Relaxed point defects in Zr2TiO6 (P42/mnm)

Each is one defect in a periodic cell, named by the atoms that it adds and removes. Nearby atoms may have rearranged, and its site needn't be the most stable one. Unless it was free, the lattice is the bulk crystal's, which may come from another functional.

Sc in place of one Zr atom (O48ScTi8Zr15, charge +1), loosely relaxed in r2SCAN:
72
Lattice="-9.5525 0 0 0 -9.5525 0 -4.7763 -4.7763 9.4725" pbc="T T T"
O -6.202 -6.186 0.001
Ti -9.538 -4.734 0.006
O -3.382 -3.38 0.001
Ti -4.792 -0.026 0.012
O -3.274 -8.186 0.111
O -1.433 -1.355 0.1
O -8.58 -5.567 1.449
O -5.731 -8.654 1.519
Zr -7.182 -7.157 1.488
O -3.881 -5.687 1.513
O -5.703 -3.905 1.491
O -0.941 -3.884 1.512
O -8.634 -0.955 1.464
O -3.915 -0.945 1.507
O -10.124 -8.407 1.65
Zr -2.391 -7.05 1.615
Zr -7.147 -2.392 1.604
Zr -2.453 -2.449 1.649
O -8.938 -7.987 2.443
O -11.116 -11.057 3.234
Sc -9.568 -9.812 3.212
Zr -4.763 -9.542 3.161
O -3.244 -8.108 3.225
O -6.398 -6.37 3.237
Zr -9.518 -4.787 3.155
Zr -4.835 -4.841 3.189
O -6.225 -11.054 3.258
O -11.042 -6.215 3.285
O -8.086 -3.268 3.264
O -3.356 -3.341 3.281
Ti -2.391 -11.931 4.728
O -5.834 -8.563 4.72
Ti -11.839 -7.272 4.733
O -3.875 -5.788 4.733
O -10.521 -3.788 4.725
Ti -7.142 -11.932 4.761
O -8.474 -10.493 4.767
O -3.814 -10.531 4.758
O -10.492 -8.592 4.759
O -8.56 -5.79 4.753
O -5.776 -3.845 4.755
Ti -7.06 -7.029 4.957
O -10.988 -11.015 6.183
O -3.293 -8.092 6.217
O -11.033 -6.253 6.231
O -8.07 -3.308 6.231
O -3.257 -3.287 6.239
O -6.23 -11.068 6.271
Zr -9.47 -9.559 6.315
Zr -4.807 -9.549 6.332
O -8.036 -8.023 6.273
O -6.222 -6.214 6.319
Zr -9.585 -4.752 6.326
Zr -4.686 -4.714 6.298
Zr -11.897 -11.871 7.842
Zr -7.146 -12.019 7.923
Zr -11.908 -7.221 7.863
O -5.664 -13.475 7.999
O -10.414 -13.37 7.997
O -8.648 -10.505 8.007
O -13.408 -10.431 7.966
O -10.438 -8.671 7.976
O -5.681 -8.595 7.985
Zr -7.154 -7.123 8.004
O -13.4 -5.723 7.97
O -8.642 -5.661 7.992
O -12.883 -12.939 9.36
Ti -14.189 -4.864 9.426
O -6.174 -10.961 9.463
Ti -9.551 -9.547 9.466
O -12.918 -8.118 9.456
O -10.948 -6.189 9.454

Sc in place of one Zr atom (O96ScTi16Zr31, charge -1), loosely relaxed in r2SCAN:
144
Lattice="0 9.5525 -9.4725 9.5525 0 -9.4725 -9.5525 0 -9.4725" pbc="T T T"
O -1.485 8.069 -25.164
Ti -2.37 7.185 -23.708
Ti 2.353 7.2 -23.683
O 0.996 8.557 -23.667
O 1.484 6.248 -22.184
O -1.481 8.073 -22.189
O 3.306 8.068 -22.184
Zr 0.001 4.779 -22.097
Zr -2.397 7.157 -20.543
Zr 2.388 7.165 -20.531
O 0.909 3.869 -20.44
O -0.91 5.686 -20.441
O 3.867 5.686 -20.438
O -3.867 8.645 -20.442
O 0.909 8.645 -20.449
O 5.684 8.644 -20.439
O -1.409 8.145 -18.953
Ti -0.001 0.001 -18.896
O -1.41 3.373 -18.947
O 3.366 3.367 -18.939
Ti -4.777 4.777 -18.937
Ti -0.004 4.774 -18.947
O -3.367 6.188 -18.946
O 1.407 6.186 -18.947
O 6.185 6.188 -18.938
O -6.181 8.144 -18.947
O 3.367 8.146 -18.946
Ti -4.78 9.55 -18.947
O -0.91 0.91 -17.468
O -3.865 3.865 -17.457
O 0.905 3.866 -17.454
O -5.689 5.688 -17.457
O -0.907 5.689 -17.453
O 3.863 5.689 -17.452
O -8.644 8.644 -17.469
O -3.864 8.648 -17.453
O 0.907 8.646 -17.453
O 5.688 8.648 -17.454
Zr -2.375 2.375 -17.356
Zr 2.365 2.366 -17.35
Zr -7.179 7.179 -17.357
Zr -2.386 7.168 -17.373
Zr 2.385 7.168 -17.366
Zr 7.186 7.187 -17.351
Sc -0.001 0.002 -15.806
Zr -4.777 4.778 -15.789
Zr -0.001 4.774 -15.796
Zr 4.775 4.778 -15.799
O -3.303 1.482 -15.705
O 1.483 1.486 -15.692
O -6.261 3.293 -15.709
O -1.481 3.303 -15.705
O 3.298 3.299 -15.708
O -8.073 6.252 -15.705
O -3.293 6.262 -15.709
O 1.477 6.258 -15.706
O 6.253 6.256 -15.708
O -6.251 8.073 -15.705
O -1.48 8.075 -15.706
O 3.296 8.075 -15.706
O -0.997 0.997 -14.195
O 3.802 0.974 -14.208
Ti -2.355 2.355 -14.211
Ti 2.369 2.371 -14.236
O -3.807 3.807 -14.212
O 0.974 3.805 -14.208
O 5.755 3.798 -14.213
O -5.746 5.746 -14.212
O -0.978 5.757 -14.212
O 3.795 5.757 -14.213
O 8.578 5.75 -14.208
Ti -2.388 7.167 -14.209
Ti 2.385 7.167 -14.209
O -3.797 8.577 -14.212
O 0.979 8.574 -14.21
O 5.749 8.58 -14.208
Zr -0.001 0.002 -12.668
O -3.307 1.485 -12.711
O 1.48 1.482 -12.717
O 6.253 1.481 -12.718
O -6.259 3.295 -12.718
O -1.485 3.307 -12.711
O 3.3 3.3 -12.715
O 8.073 3.299 -12.718
O -3.295 6.259 -12.718
O 1.478 6.256 -12.717
O 6.251 6.253 -12.714
O -1.481 8.073 -12.716
O 3.298 8.075 -12.717
Zr -4.776 0.003 -12.624
Zr 4.774 0 -12.625
Zr -4.777 4.777 -12.643
Zr -0.002 4.776 -12.625
Zr 4.775 4.778 -12.619
Zr -7.16 2.395 -11.05
Zr -2.39 2.39 -11.058
Zr 2.395 2.397 -11.07
Zr 7.17 2.384 -11.057
Zr 2.382 7.171 -11.057
O -5.686 0.911 -10.967
O -0.91 0.91 -10.977
O 3.866 0.909 -10.969
O 8.637 0.915 -10.975
O -3.868 3.869 -10.965
O 0.908 3.868 -10.969
O 5.687 3.866 -10.967
O -0.911 5.685 -10.967
O 3.864 5.688 -10.967
Zr -2.395 7.16 -11.05
O 0.913 8.64 -10.975
Ti -0.001 0.001 -9.496
Ti 4.778 0.004 -9.474
O -8.141 1.413 -9.485
O -3.369 1.409 -9.474
O 1.408 1.41 -9.48
O 6.18 1.411 -9.475
O -1.408 3.369 -9.474
O 3.365 3.366 -9.474
Ti -4.778 4.777 -9.478
Ti 0.002 4.78 -9.474
O 1.409 6.182 -9.475
O -1.413 8.141 -9.485
O -5.689 0.906 -7.982
O -0.909 0.909 -7.981
O 3.863 0.907 -7.981
O -3.865 3.866 -7.979
O 0.906 3.865 -7.981
O -0.906 5.689 -7.981
Zr -2.387 2.387 -7.893
Zr 2.385 2.386 -7.9
Zr -4.78 0.001 -6.324
Zr -0.002 0.002 -6.317
Zr 4.778 0.002 -6.324
Zr 0 4.78 -6.324
O -3.298 1.479 -6.233
O 1.478 1.481 -6.233
O -1.479 3.298 -6.233
O -0.982 0.982 -4.737
O 3.795 0.977 -4.739
Ti -2.388 2.388 -4.737
Ti 2.386 2.389 -4.736
O 0.976 3.798 -4.739
O 1.479 1.482 -3.244
Zr -0.001 0.001 -3.132

Sn in place of one Zr atom (O48SnTi8Zr15), loosely relaxed in r2SCAN:
72
Lattice="-9.5525 0 0 0 -9.5525 0 -4.7763 -4.7763 9.4725" pbc="T T T"
Ti -4.771 -9.549 -0.001
O -3.36 -8.14 0.001
O -6.182 -6.184 0.002
Ti -9.55 -4.773 0
Ti -4.783 -4.782 0.019
O -8.141 -3.359 0.001
O -3.361 -3.359 0
O -5.684 -8.646 1.493
O -0.903 -8.645 1.543
O -8.64 -5.684 1.49
O -3.864 -5.678 1.488
O -5.682 -3.866 1.486
O -0.904 -3.866 1.495
O -8.646 -0.898 1.54
O -3.862 -0.904 1.487
Zr -7.182 -7.187 1.587
Zr -2.369 -7.173 1.592
Zr -7.179 -2.364 1.59
Zr -2.376 -2.377 1.587
O -11.009 -11.006 3.24
O -6.238 -11.042 3.244
Zr -4.769 -9.551 3.152
Sn -9.555 -9.549 3.162
O -8.098 -8.093 3.24
O -3.304 -8.062 3.242
O -6.264 -6.261 3.236
O -11.033 -6.244 3.244
Zr -9.545 -4.776 3.151
Zr -4.78 -4.77 3.157
O -8.059 -3.307 3.242
O -3.289 -3.28 3.239
Ti -11.929 -11.935 4.734
Ti -7.171 -11.927 4.727
O -8.564 -10.534 4.703
O -3.792 -10.524 4.736
O -10.535 -8.567 4.714
O -5.754 -8.574 4.731
Ti -11.927 -7.171 4.728
Ti -7.17 -7.161 4.735
O -8.57 -5.754 4.739
O -3.8 -5.747 4.73
O -10.528 -3.791 4.732
O -5.748 -3.802 4.743
O -11.021 -11.028 6.222
O -6.255 -11.028 6.228
O -8.073 -8.078 6.222
O -3.296 -8.064 6.227
O -11.031 -6.251 6.228
O -6.253 -6.261 6.224
O -8.074 -3.29 6.226
O -3.292 -3.294 6.225
Zr -9.55 -9.556 6.316
Zr -4.775 -9.546 6.311
Zr -9.553 -4.766 6.318
Zr -4.77 -4.78 6.305
Zr -11.938 -11.936 7.881
Zr -7.17 -11.935 7.884
Zr -11.93 -7.17 7.885
Zr -7.172 -7.171 7.886
O -10.459 -13.414 7.979
O -5.679 -13.424 7.993
O -13.413 -10.452 7.975
O -8.64 -10.456 7.963
O -10.458 -8.644 7.96
O -5.684 -8.643 7.98
O -13.42 -5.679 7.998
O -8.642 -5.682 7.973
O -12.92 -12.915 9.463
O -6.178 -10.965 9.469
O -10.962 -6.183 9.471
O -6.181 -6.182 9.467
Ti -4.786 -4.78 9.457

Sn in place of one Zr atom (O48SnTi8Zr15, charge +2), loosely relaxed in r2SCAN:
72
Lattice="-9.5525 0 0 0 -9.5525 0 -4.7763 -4.7763 9.4725" pbc="T T T"
Ti -9.492 -9.48 -0.001
O -3.402 -8.157 0.001
O -8.114 -8.087 0.026
Ti -4.729 -4.705 0.019
O -8.17 -3.343 0.001
O -6.197 -1.419 0.018
O -1.386 -1.396 0.016
Ti -4.806 -0.044 0.07
O -8.632 -5.668 1.431
Zr -7.058 -7.059 1.531
O -3.869 -5.657 1.47
O -5.685 -3.86 1.493
O -0.929 -3.891 1.482
O -3.86 -0.929 1.482
O -8.598 -10.358 1.616
O -5.716 -8.68 1.556
O -0.914 -8.63 1.559
Zr -2.423 -7.194 1.586
Zr -7.218 -2.387 1.596
Zr -2.338 -2.361 1.585
Zr -9.623 -4.78 3.06
O -11.016 -11.019 3.247
Zr -4.717 -9.644 3.159
Sn -9.638 -9.545 3.187
O -11.127 -6.216 3.227
Zr -4.743 -4.739 3.161
O -3.253 -3.28 3.248
O -6.226 -11.092 3.252
O -3.315 -8.103 3.254
O -8.297 -7.758 3.331
O -6.159 -6.298 3.255
O -8.07 -3.385 3.269
O -8.625 -6.515 4.086
Ti -11.912 -11.926 4.739
O -8.537 -10.481 4.662
O -10.558 -8.576 4.743
O -5.752 -8.641 4.693
Ti -2.404 -7.161 4.723
O -10.479 -3.852 4.706
Ti -7.172 -2.395 4.721
O -3.767 -10.562 4.787
Ti -6.891 -7.199 4.828
O -3.805 -5.742 4.766
O -5.725 -3.788 4.757
O -10.941 -11.067 6.217
O -6.294 -11.038 6.232
O -7.985 -8.055 6.221
O -3.345 -8.052 6.229
O -10.994 -6.261 6.217
O -6.259 -6.181 6.228
O -8.092 -3.383 6.205
O -3.21 -3.309 6.239
Zr -4.804 -9.564 6.344
Zr -9.486 -9.516 6.317
Zr -4.712 -4.711 6.33
Zr -9.75 -4.629 6.472
Zr -7.202 -11.965 7.883
Zr -11.953 -11.841 7.874
O -10.448 -8.631 7.948
Zr -11.958 -7.197 7.886
Zr -7.183 -7.098 7.916
O -5.65 -13.394 8.018
O -13.437 -10.441 7.963
O -8.632 -10.448 7.972
O -5.707 -8.625 7.97
O -8.699 -5.655 7.963
O -13.395 -5.641 8.02
O -10.525 -13.38 8.066
O -6.198 -10.975 9.46
O -10.949 -10.926 9.455
Ti -4.819 -9.576 9.452
O -8.138 -8.099 9.471

Sn in place of one Zr atom (O48SnTi8Zr15, charge -2), loosely relaxed in r2SCAN:
72
Lattice="-9.5525 0 0 0 -9.5525 0 -4.7763 -4.7763 9.4725" pbc="T T T"
Ti -9.544 -9.553 0.024
Ti -4.77 -4.771 -0.001
O -5.679 -8.636 1.486
O -0.903 -8.643 1.503
O -8.638 -5.677 1.49
O -3.856 -5.681 1.47
O -5.675 -3.862 1.482
O -0.911 -3.867 1.486
O -8.638 -0.907 1.509
O -3.869 -0.91 1.49
Zr -7.159 -7.154 1.582
Zr -2.375 -7.166 1.572
Zr -7.16 -2.381 1.574
Zr -2.39 -2.385 1.58
Zr -4.774 -9.542 3.142
Zr -9.551 -4.765 3.143
O -11.014 -11.014 3.224
O -6.259 -11.008 3.221
Sn -9.546 -9.549 3.159
O -8.081 -8.08 3.23
O -3.295 -8.074 3.218
O -6.236 -6.256 3.211
O -11.02 -6.248 3.22
Zr -4.76 -4.781 3.165
O -8.085 -3.283 3.221
O -3.286 -3.305 3.21
Ti -11.907 -11.915 4.712
Ti -7.185 -11.906 4.717
O -3.794 -10.518 4.718
O -10.541 -8.556 4.736
O -5.751 -8.578 4.734
Ti -11.919 -7.176 4.719
Ti -7.178 -7.186 4.715
O -8.577 -5.748 4.718
O -3.798 -5.743 4.736
O -10.517 -3.791 4.734
O -5.738 -3.802 4.706
O -8.551 -10.542 4.751
O -11.021 -11.007 6.24
O -6.231 -11.035 6.231
O -8.086 -8.072 6.243
O -3.297 -8.077 6.228
O -11.019 -6.245 6.232
O -6.252 -6.241 6.236
O -8.06 -3.311 6.227
O -3.298 -3.287 6.238
Zr -4.76 -9.56 6.314
Zr -9.56 -9.533 6.326
Zr -9.538 -4.783 6.314
Zr -4.787 -4.751 6.316
Zr -11.943 -11.95 7.87
Zr -7.155 -11.945 7.87
Zr -11.958 -7.142 7.871
Zr -7.14 -7.147 7.87
O -13.406 -5.692 7.932
O -10.451 -13.413 7.968
O -5.693 -13.406 7.956
O -13.408 -10.455 7.974
O -8.642 -10.458 7.965
O -10.461 -8.636 7.972
O -5.68 -8.643 7.967
O -8.639 -5.685 7.972
O -12.906 -12.914 9.465
O -8.133 -12.918 9.466
O -10.952 -10.953 9.462
O -6.179 -10.964 9.462
Ti -4.775 -9.546 9.465
O -12.918 -8.135 9.468
O -8.141 -8.141 9.459
O -10.962 -6.179 9.464
O -6.183 -6.191 9.466
Ti -9.552 -4.772 9.465

Sn in place of one Zr atom (O48SnTi8Zr15, charge -1, atomic moments summing to 0.9 μB), loosely relaxed in r2SCAN:
72
Lattice="-9.5525 0 0 0 -9.5525 0 -4.7763 -4.7763 9.4725" pbc="T T T"
Ti -9.555 -9.553 0.018
Ti -4.773 -9.549 0
O -3.362 -8.143 -0.001
Ti -4.778 -4.778 0.019
O -8.143 -3.36 0.001
O -6.188 -1.405 0
O -5.68 -8.641 1.492
O -0.907 -8.641 1.543
O -8.64 -5.679 1.49
O -3.863 -5.684 1.482
O -5.682 -3.865 1.488
O -0.906 -3.868 1.492
O -8.642 -0.906 1.547
O -3.868 -0.907 1.49
Zr -7.171 -7.171 1.589
Zr -2.371 -7.174 1.587
Zr -7.174 -2.371 1.585
Zr -2.382 -2.382 1.589
O -11.011 -11.008 3.233
O -6.247 -11.029 3.238
Sn -9.552 -9.549 3.171
Zr -4.772 -9.549 3.153
O -8.093 -8.09 3.231
O -3.302 -8.069 3.235
O -6.252 -6.259 3.221
O -11.029 -6.245 3.236
Zr -9.549 -4.774 3.152
Zr -4.772 -4.777 3.168
O -8.07 -3.3 3.237
O -3.29 -3.296 3.221
Ti -11.921 -11.926 4.728
Ti -7.177 -11.922 4.724
O -8.559 -10.541 4.727
O -3.794 -10.522 4.73
O -10.539 -8.561 4.726
O -5.754 -8.579 4.734
Ti -11.927 -7.173 4.726
Ti -7.173 -7.176 4.727
O -8.576 -5.754 4.73
O -3.8 -5.747 4.736
O -10.522 -3.792 4.734
O -5.747 -3.802 4.729
O -11.022 -11.019 6.24
O -6.249 -11.027 6.229
O -8.082 -8.078 6.239
O -3.294 -8.078 6.228
O -11.022 -6.253 6.229
O -6.253 -6.254 6.232
O -8.073 -3.297 6.228
O -3.296 -3.295 6.233
Zr -4.77 -9.552 6.313
Zr -9.556 -9.545 6.332
Zr -9.548 -4.776 6.314
Zr -4.78 -4.769 6.327
Zr -11.949 -11.951 7.877
Zr -7.156 -11.944 7.877
Zr -7.155 -7.157 7.877
Zr -11.95 -7.15 7.877
O -10.455 -13.417 7.977
O -5.693 -13.408 7.968
O -13.415 -10.455 7.977
O -8.641 -10.458 7.97
O -10.461 -8.639 7.973
O -5.682 -8.644 7.977
O -13.408 -5.692 7.961
O -8.644 -5.683 7.976
O -12.91 -12.912 9.471
O -10.959 -10.958 9.468
O -6.181 -10.962 9.471
Ti -4.775 -9.55 9.47
O -8.138 -8.137 9.468
O -6.187 -6.189 9.471

Rh in place of one Ti atom (O48RhTi7Zr16, charge -1), loosely relaxed in r2SCAN:
72
Lattice="-9.5525 0 0 0 -9.5525 0 -4.7763 -4.7763 9.4725" pbc="T T T"
O -8.105 -8.103 0.004
O -1.407 -6.181 0.002
Ti -4.776 -4.774 0.003
Ti 0 -4.775 0
O -3.366 -3.365 0.003
O -6.183 -1.405 0.002
Ti -4.775 0 -0.001
Rh -0.002 0 0
O -5.675 -8.638 1.498
O -8.641 -5.673 1.498
O -3.871 -5.683 1.492
O -5.683 -3.87 1.495
O -0.91 -3.873 1.498
O -3.874 -0.908 1.498
O -0.941 -8.613 1.562
Zr -7.169 -7.165 1.584
Zr -2.382 -7.171 1.591
Zr -7.174 -2.38 1.586
Zr -2.378 -2.375 1.583
O -8.616 -0.938 1.562
Zr -9.55 -9.549 3.133
O -11.032 -11.034 3.25
O -6.246 -11.033 3.248
Zr -4.779 -9.551 3.153
O -8.068 -8.07 3.248
O -3.307 -8.069 3.249
O -11.035 -6.244 3.248
Zr -9.554 -4.773 3.154
Zr -4.773 -4.775 3.159
O -8.07 -3.305 3.249
O -3.296 -3.298 3.247
O -6.251 -6.252 3.252
Ti -11.939 -11.938 4.735
Ti -7.165 -11.938 4.736
O -8.569 -10.534 4.741
O -3.797 -10.529 4.733
O -10.533 -8.57 4.742
O -5.753 -8.574 4.739
Ti -7.162 -7.162 4.738
Ti -2.39 -7.16 4.736
O -8.574 -5.753 4.733
O -3.792 -5.758 4.73
O -10.53 -3.797 4.74
O -5.759 -3.791 4.731
O -11.031 -11.028 6.223
O -6.257 -11.021 6.224
O -8.075 -8.073 6.221
O -3.291 -8.082 6.223
O -11.02 -6.259 6.223
O -6.26 -6.256 6.224
O -8.081 -3.293 6.225
O -3.295 -3.292 6.221
Zr -4.773 -9.553 6.318
Zr -9.556 -9.55 6.312
Zr -9.549 -4.776 6.319
Zr -4.779 -4.774 6.342
O -5.713 -13.385 7.91
Zr -11.948 -11.949 7.89
Zr -7.158 -11.942 7.886
Zr -11.947 -7.153 7.883
Zr -7.157 -7.158 7.892
O -13.387 -5.711 7.911
O -10.453 -13.417 7.975
O -13.417 -10.452 7.974
O -8.646 -10.455 7.979
O -5.688 -8.653 7.974
O -10.457 -8.644 7.981
O -8.654 -5.688 7.973
O -8.147 -12.919 9.47
O -10.963 -10.962 9.47
O -12.921 -8.144 9.47
O -6.224 -6.222 9.469

Rh in place of one Ti atom (O48RhTi7Zr16, charge +1, atomic moments summing to 1.9 μB), loosely relaxed in r2SCAN:
72
Lattice="-9.5525 0 0 0 -9.5525 0 -4.7763 -4.7763 9.4725" pbc="T T T"
Ti -4.776 -9.551 0
Rh 0.001 -9.55 0
O -8.192 -8.19 0.001
O -3.362 -8.143 0
O -6.199 -6.197 0
O -1.407 -6.188 0.002
Ti -4.775 -4.774 0
Ti 0 -4.775 0
O -3.353 -3.351 0.001
O -6.19 -1.406 0.001
O -5.694 -8.643 1.49
O -0.909 -8.643 1.511
O -8.643 -5.691 1.49
O -3.872 -5.679 1.486
O -5.681 -3.871 1.489
O -0.907 -3.855 1.49
O -8.645 -0.906 1.514
O -3.858 -0.907 1.49
Zr -2.399 -7.153 1.589
Zr -7.143 -7.139 1.618
Zr -7.156 -2.397 1.587
Zr -2.408 -2.405 1.619
Zr -4.775 -4.775 3.147
O -11.031 -11.03 3.245
O -6.26 -11.026 3.242
Zr -9.551 -9.549 3.198
Zr -4.779 -9.549 3.157
O -8.072 -8.071 3.242
O -3.293 -8.076 3.243
O -11.028 -6.258 3.243
O -6.253 -6.254 3.24
Zr -9.555 -4.772 3.157
O -8.078 -3.291 3.242
O -3.296 -3.297 3.239
Ti -11.939 -11.939 4.736
Ti -7.165 -11.939 4.736
O -3.795 -10.535 4.733
O -5.759 -8.57 4.739
Ti -7.163 -7.163 4.737
Ti -2.388 -7.163 4.736
O -8.569 -5.756 4.733
O -3.795 -5.755 4.721
O -10.534 -3.791 4.74
O -5.754 -3.795 4.723
O -8.574 -10.529 4.75
O -10.529 -8.573 4.752
O -11.032 -11.028 6.234
O -6.25 -11.035 6.229
O -8.075 -8.071 6.233
O -3.3 -8.068 6.229
O -6.255 -6.254 6.229
O -11.035 -6.249 6.229
O -8.068 -3.3 6.229
O -3.296 -3.295 6.229
Zr -4.773 -9.554 6.315
Zr -9.553 -9.55 6.328
Zr -9.548 -4.776 6.315
Zr -4.776 -4.773 6.273
Zr -11.918 -11.92 7.856
Zr -7.174 -11.929 7.886
Zr -11.93 -7.172 7.883
Zr -7.184 -7.186 7.855
O -10.47 -13.42 7.982
O -5.683 -13.42 7.956
O -13.421 -10.47 7.982
O -8.647 -10.455 7.985
O -10.457 -8.644 7.987
O -5.685 -8.634 7.982
O -13.42 -5.683 7.959
O -8.634 -5.684 7.982
O -12.92 -8.137 9.471
O -6.136 -6.135 9.471

Rh in place of one Ti atom (O48RhTi7Zr16, charge +3, atomic moments summing to 3.7 μB), loosely relaxed in r2SCAN:
72
Lattice="-9.5525 0 0 0 -9.5525 0 -4.7763 -4.7763 9.4725" pbc="T T T"
Ti -4.776 -9.551 0
Rh 0.001 -9.551 0
O -8.181 -8.18 0
O -3.355 -8.145 0
O -6.187 -6.185 0
O -1.405 -6.195 -0.001
Ti -4.775 -4.774 0
Ti -0.001 -4.775 0
O -8.147 -3.354 0
O -3.365 -3.364 -0.001
O -6.196 -1.403 0
O -1.37 -1.369 0
O -0.899 -8.651 1.448
O -8.65 -0.9 1.442
O -5.69 -8.636 1.487
O -8.64 -5.687 1.487
O -3.872 -5.679 1.487
O -5.679 -3.872 1.492
O -0.914 -3.861 1.488
O -3.864 -0.911 1.487
Zr -7.133 -7.127 1.621
Zr -2.422 -7.129 1.59
Zr -7.131 -2.42 1.589
Zr -2.422 -2.417 1.62
O -11.025 -11.028 3.233
O -6.265 -11.026 3.244
Zr -9.552 -9.55 3.205
Zr -4.78 -9.546 3.154
O -8.075 -8.078 3.232
O -3.289 -8.074 3.243
O -11.029 -6.261 3.244
Zr -9.557 -4.77 3.154
Zr -4.776 -4.774 3.153
O -8.077 -3.286 3.243
O -6.247 -6.252 3.251
O -3.298 -3.304 3.251
Ti -7.164 -11.939 4.736
Ti -2.387 -11.939 4.736
O -8.577 -10.526 4.731
O -3.792 -10.538 4.73
O -10.527 -8.575 4.732
O -5.762 -8.567 4.742
Ti -7.163 -7.163 4.737
Ti -2.388 -7.162 4.736
O -8.566 -5.759 4.73
O -3.801 -5.75 4.741
O -10.536 -3.788 4.743
O -5.749 -3.801 4.741
O -11.03 -11.021 6.222
O -6.25 -11.04 6.229
O -8.08 -8.073 6.221
O -3.299 -8.064 6.228
O -11.039 -6.251 6.229
O -6.252 -6.247 6.24
O -8.063 -3.3 6.228
O -3.303 -3.298 6.24
Zr -9.552 -9.55 6.316
Zr -4.771 -9.556 6.318
Zr -9.548 -4.779 6.319
Zr -4.776 -4.773 6.27
Zr -11.905 -11.908 7.852
Zr -7.198 -11.906 7.882
Zr -11.907 -7.197 7.884
Zr -7.194 -7.197 7.852
O -10.465 -13.414 7.985
O -5.678 -13.425 8.03
O -13.414 -10.465 7.985
O -8.65 -10.453 7.98
O -10.456 -8.647 7.985
O -5.688 -8.639 7.985
O -13.429 -5.674 8.025
O -8.638 -5.689 7.985

Rh in place of one Ti atom (O48RhTi7Zr16, atomic moments summing to 1 μB), loosely relaxed in r2SCAN:
72
Lattice="-9.5525 0 0 0 -9.5525 0 -4.7763 -4.7763 9.4725" pbc="T T T"
Ti -4.771 -9.547 0
O -8.15 -8.146 0.005
O -1.404 -6.178 0.003
Ti -9.548 -4.769 0
O -3.35 -3.347 0.004
O -6.182 -1.402 0.003
O -5.682 -8.633 1.492
O -0.922 -8.624 1.535
O -8.636 -5.678 1.493
O -3.87 -5.677 1.486
O -5.68 -3.867 1.489
O -0.901 -3.854 1.493
O -8.629 -0.917 1.532
O -3.857 -0.898 1.494
Zr -7.157 -7.152 1.607
Zr -2.384 -7.161 1.589
Zr -7.164 -2.38 1.59
Zr -2.393 -2.388 1.606
O -6.249 -11.023 3.245
Zr -9.547 -9.544 3.161
Zr -4.777 -9.542 3.154
O -8.065 -8.067 3.247
O -3.299 -8.064 3.246
O -11.029 -6.244 3.245
O -6.248 -6.249 3.247
Zr -9.552 -4.766 3.155
Zr -4.769 -4.769 3.154
O -8.07 -3.293 3.246
O -3.292 -3.293 3.24
O -11.026 -11.028 3.251
Ti -11.931 -11.929 4.738
Ti -7.161 -11.934 4.736
O -8.568 -10.526 4.746
O -3.792 -10.524 4.731
O -10.526 -8.568 4.744
O -5.75 -8.566 4.741
Ti -11.939 -7.155 4.736
Ti -7.155 -7.153 4.737
O -3.79 -5.752 4.729
O -8.568 -5.749 4.732
O -10.527 -3.79 4.741
O -5.752 -3.789 4.727
O -11.031 -11.025 6.229
O -6.247 -11.022 6.226
O -8.071 -8.066 6.229
O -3.29 -8.072 6.227
O -6.256 -6.25 6.225
O -11.02 -6.249 6.224
O -8.071 -3.292 6.228
O -3.294 -3.288 6.222
Zr -9.552 -9.543 6.321
Zr -4.767 -9.549 6.317
Zr -9.542 -4.771 6.317
Zr -4.777 -4.768 6.311
O -5.692 -13.395 7.936
Zr -11.936 -11.939 7.869
Zr -7.159 -11.929 7.884
Zr -11.936 -7.152 7.88
Zr -7.172 -7.175 7.873
O -13.397 -5.691 7.932
O -10.461 -13.414 7.979
O -13.414 -10.459 7.981
O -8.641 -10.449 7.982
O -10.455 -8.637 7.985
O -5.68 -8.635 7.979
O -8.637 -5.68 7.98
O -8.14 -12.912 9.469
O -10.967 -10.964 9.47
Ti -9.554 -9.549 9.472
O -12.914 -8.136 9.47
O -6.168 -6.166 9.468
Rh -4.778 -4.775 9.468

Rh in place of one Ti atom (O48RhTi7Zr16, charge +2, atomic moments summing to 2.8 μB), relaxed in r2SCAN:
72
Lattice="-9.5525 0 0 0 -9.5525 0 -4.7763 -4.7763 9.4725" pbc="T T T"
Ti -4.776 -9.551 0
Rh 0.001 -9.551 0
O -8.183 -8.182 0
O -3.356 -8.144 0.002
O -6.186 -6.185 0
O -1.407 -6.194 0.002
Ti -4.776 -4.774 0
Ti 0 -4.775 0
O -3.366 -3.365 0
O -1.368 -1.367 0
O -0.899 -8.651 1.441
O -8.65 -0.9 1.448
O -5.691 -8.637 1.488
O -8.637 -5.686 1.487
O -3.874 -5.677 1.491
O -5.681 -3.87 1.489
O -0.913 -3.859 1.488
O -3.864 -0.914 1.487
Zr -7.135 -7.13 1.611
Zr -2.424 -7.127 1.582
Zr -7.137 -2.414 1.583
Zr -2.42 -2.415 1.611
Zr -4.778 -9.55 3.15
Zr -9.553 -4.773 3.15
O -11.03 -11.027 3.229
O -6.264 -11.031 3.242
Zr -9.554 -9.549 3.193
O -8.076 -8.073 3.229
O -3.285 -8.075 3.24
O -11.029 -6.265 3.24
O -6.252 -6.251 3.246
Zr -4.781 -4.769 3.151
O -8.073 -3.286 3.241
O -3.299 -3.299 3.245
Ti -7.164 -11.939 4.736
Ti -2.387 -11.939 4.736
O -8.582 -10.521 4.726
O -3.794 -10.534 4.734
O -10.522 -8.58 4.735
O -5.759 -8.569 4.738
Ti -7.164 -7.163 4.736
Ti -2.388 -7.162 4.736
O -8.569 -5.756 4.735
O -3.805 -5.745 4.737
O -10.534 -3.791 4.738
O -5.746 -3.805 4.746
O -11.028 -11.027 6.227
O -6.256 -11.039 6.232
O -8.076 -8.074 6.227
O -3.3 -8.06 6.232
O -11.043 -6.25 6.233
O -6.252 -6.252 6.244
O -8.064 -3.295 6.231
O -3.298 -3.299 6.243
Zr -9.547 -9.555 6.322
Zr -4.774 -9.553 6.322
Zr -9.55 -4.776 6.323
Zr -4.774 -4.776 6.279
Zr -11.907 -11.91 7.862
Zr -7.192 -11.912 7.89
Zr -11.905 -7.198 7.89
Zr -7.192 -7.195 7.861
O -10.464 -13.412 7.985
O -5.677 -13.425 8.024
O -13.415 -10.466 7.984
O -8.647 -10.455 7.984
O -10.455 -8.648 7.982
O -5.691 -8.639 7.985
O -13.429 -5.674 8.031
O -8.637 -5.688 7.984
O -12.922 -8.13 9.47
O -10.973 -6.181 9.47
